Relaxed surfaces of NaAgTa2O6 (C2/m)

Miller indices refer to the conventional cell with roughly a = 9.5 Å, b = 8.4 Å, c = 7.2 Å, beta = 87.5°. A slab's termination, or an adsorbate's site, needn't be the most stable one. Unless it was free, the lattice is the bulk crystal's, which may come from another functional.

A (110) slab (4 Ag, 4 Na, 24 O and 8 Ta atoms), relaxed in r2SCAN:
40
Lattice="6.3629 0 0 -0.3731 7.1078 0 0 0 27.0652" pbc="T T F"
O 2.23 4.157 7.473
Na 2.668 6.372 8.167
O 1.408 1.437 8.394
O 4.943 6.944 8.416
O 4.253 2.396 8.71
Ta 2.433 3.134 8.886
Ta 5.933 1.454 9.021
Ag 5.767 5.128 8.979
O 0.424 3.403 9.624
O 2.989 4.732 9.981
O 6.096 1.171 10.855
O 2.308 2.552 11.145
Ta 0.376 2.978 11.727
O 4.997 3.737 11.707
Ag 3.235 0.825 11.827
Ta 3.184 4.451 11.885
O 1.2 4.658 12.193
Na 6.008 6.432 12.282
O 3.679 6.137 12.451
O 0.424 2.076 13.355
O 3.211 3.572 13.71
O 5.946 6.619 14.615
Na 3.617 6.324 14.783
O 2.435 0.99 14.872
Ta 0.451 1.197 15.181
Ag 0.4 4.823 15.239
Ta 3.259 2.671 15.338
O 5.002 1.911 15.359
O 1.327 3.096 15.921
O 3.902 4.477 16.211
O 0.646 0.917 17.084
O 3.211 2.245 17.441
Ta 4.065 4.195 18.044
Ag 4.231 0.52 18.086
Ta 1.202 2.514 18.179
O 5.745 3.252 18.355
O 4.682 5.812 18.649
O 2.227 4.211 18.671
Na 0.594 6.384 18.898
O 1.405 1.491 19.593

A (111) slab (6 Ag, 6 Na, 36 O and 12 Ta atoms), relaxed in r2SCAN:
60
Lattice="6.3629 0 0 0.4285 9.2852 0 0 0 30.125" pbc="T T F"
O 2.707 3.578 7.693
Ag 3.089 1.568 8.231
O 3.331 6.305 8.778
Ta 2.848 4.477 9.248
O 3.979 9.12 9.318
Na 6.288 9.142 9.438
O 0.831 5.101 9.53
O 4.621 3.921 9.804
Ta 3.554 7.56 10.218
O 1.577 7.928 10.309
O 1.933 3.015 10.361
Ta 6.396 3.5 10.511
O 5.393 7.014 10.598
O 5.843 1.712 10.794
O 2.704 5.795 11.198
Ta 0.754 6.43 11.177
Na 3.524 1.545 11.291
O 6.435 4.545 12.029
O 3.613 8.384 12.134
Ag 0.317 0.889 12.501
Ag 3.588 5 12.893
O 0.753 7.032 12.931
O 3.782 1.364 13.608
Ta 3.67 8.773 13.965
O 1.254 0.129 14.195
Na 0.354 3.953 14.251
O 4.385 4.058 14.558
O 5.341 8.122 14.568
O 2.79 7.178 14.755
Ta 0.84 7.481 14.867
Ta 3.914 2.423 15.258
O 1.964 2.726 15.37
O 5.776 1.781 15.557
O 0.37 5.845 15.567
O 3.072 0.489 15.93
Na 4.4 5.951 15.874
Ta 1.085 1.13 16.16
O 0.972 8.539 16.517
O 4.002 2.872 17.194
Ag 1.166 4.903 17.232
Ag 4.438 9.014 17.624
O 1.141 1.52 17.991
O 4.682 5.359 18.096
Na 1.231 8.358 18.834
Ta 4 3.474 18.948
O 2.05 4.109 18.927
O 5.274 8.192 19.331
O 5.724 2.889 19.527
Ta 4.721 6.403 19.614
O 3.177 1.976 19.816
O 2.821 6.888 19.764
Ta 1.2 2.343 19.907
O 6.496 5.982 20.321
O 3.923 4.802 20.595
Na 4.829 0.761 20.687
O 0.775 0.784 20.807
Ta 1.906 5.427 20.877
O 1.423 3.599 21.347
Ag 1.665 8.335 21.894
O 2.047 6.325 22.433

A (001) slab (4 Ag, 4 Na, 24 O and 8 Ta atoms), relaxed in r2SCAN:
40
Lattice="6.3629 0 0 0.8016 6.3123 0 0 0 29.1003" pbc="T T F"
O 4.813 4.082 7.694
Na 4.824 1.872 7.784
O 4.511 0.245 9.233
O 0.874 4.404 9.304
Ta 5.243 4.596 9.345
Ag 1.658 2.288 9.395
O 5.237 2.711 10.1
O 3.469 4.729 10.265
O 0.753 0.652 10.59
Ta 5.011 1.069 11.007
Ta 1.775 4.95 11.006
O 6.071 5.377 11.388
O 3.303 1.243 11.74
O 1.537 3.268 11.896
Ta 1.488 1.399 12.593
O 5.896 1.524 12.733
O 2.26 5.755 12.767
Ag 5.138 4.516 13.029
O 2.057 1.832 14.287
Na 2.036 4.18 14.503
Na 4.382 1.475 14.598
O 4.361 3.823 14.813
Ag 1.281 1.139 16.071
O 4.96 6.212 16.333
O 6.885 4.13 16.368
Ta 4.93 4.256 16.508
O 4.881 2.387 17.204
O 3.116 4.412 17.36
O 0.348 0.277 17.712
Ta 4.643 0.705 18.094
Ta 1.407 4.586 18.094
O 5.665 5.003 18.51
O 2.949 0.925 18.836
O 1.182 2.944 19.001
Ag 4.76 3.367 19.705
Ta 1.175 1.059 19.756
O 5.544 1.251 19.797
O 1.907 5.41 19.868
Na 1.594 3.783 21.316
O 1.605 1.573 21.407

A (10-1) slab (8 Ag, 8 Na, 48 O and 16 Ta atoms), relaxed in r2SCAN:
80
Lattice="8.4127 0 0 0 12.3017 0 0 0 28.168" pbc="T T F"
Ag 8.134 4.747 8.448
O 8.367 6.86 8.39
O 7.563 2.802 9.126
O 4.218 11.553 9.217
O 1.784 2.345 9.638
O 1.362 12.017 9.563
O 1.438 9.151 9.718
O 7.024 12.233 9.714
O 7.039 9.282 9.754
Ta 0.209 1.431 9.871
Ag 3.862 1.384 9.851
Ta 8.393 7.78 9.935
Ta 2.559 10.651 10.004
Ta 5.906 10.79 10.032
Na 2.376 4.449 10.198
Na 6.209 4.261 10.393
O 4.23 9.419 10.415
O 1.396 6.519 10.7
O 6.98 6.534 10.719
O 4.27 3.293 11.04
O 0.012 1.528 11.715
O 2.679 10.921 11.84
O 5.698 10.966 11.878
O 0.002 7.974 12.206
Ta 4.219 9.531 12.416
Ag 0.084 3.46 12.523
O 2.859 5.243 12.646
Ta 1.678 6.701 12.593
Ta 6.736 6.698 12.621
O 5.556 5.247 12.695
O 2.838 8.216 12.664
O 5.591 8.229 12.698
Ta 4.205 3.725 12.818
Na 1.789 0.555 12.913
Na 6.667 0.572 12.87
O 0.005 5.503 13.043
Ag 0.01 9.875 13.014
O 2.787 2.603 13.512
O 5.614 2.589 13.505
O 0.027 11.676 13.969
O 4.192 10.22 14.145
O 1.431 6.99 14.602
O 7.016 7.004 14.609
O 4.213 4.091 15.071
Ag 4.209 12.02 15.1
Na 2.429 9.039 15.201
Na 5.964 9.021 15.244
Ta 0.013 5.869 15.296
O 1.38 1.378 15.45
O 7.039 1.365 15.416
O 7.075 4.347 15.419
Ta 2.54 2.893 15.52
Ta 5.895 2.895 15.493
O 1.36 4.351 15.468
Ag 4.134 6.134 15.591
Ta -0.001 0.063 15.698
O 4.216 1.619 15.907
O 6.932 10.929 16.236
O 1.539 10.974 16.274
O 4.207 8.065 16.399
O 8.361 6.301 17.074
O 2.822 3.075 17.413
O 5.651 3.059 17.395
O 8.401 0.175 17.698
Na 6.422 5.332 17.721
Na 1.842 5.144 17.916
Ta 6.725 11.105 18.082
Ta 1.659 11.245 18.11
Ta 4.238 1.814 18.179
Ta 4.009 8.163 18.243
Ag 0.356 8.21 18.263
O 5.592 0.311 18.36
O 2.78 0.442 18.396
O 5.607 9.662 18.4
O 2.434 7.249 18.476
O 2.856 9.878 18.551
O 0 10.342 18.896
O 5.068 6.791 18.988
O 4.264 2.734 19.724
Ag 4.497 4.847 19.666
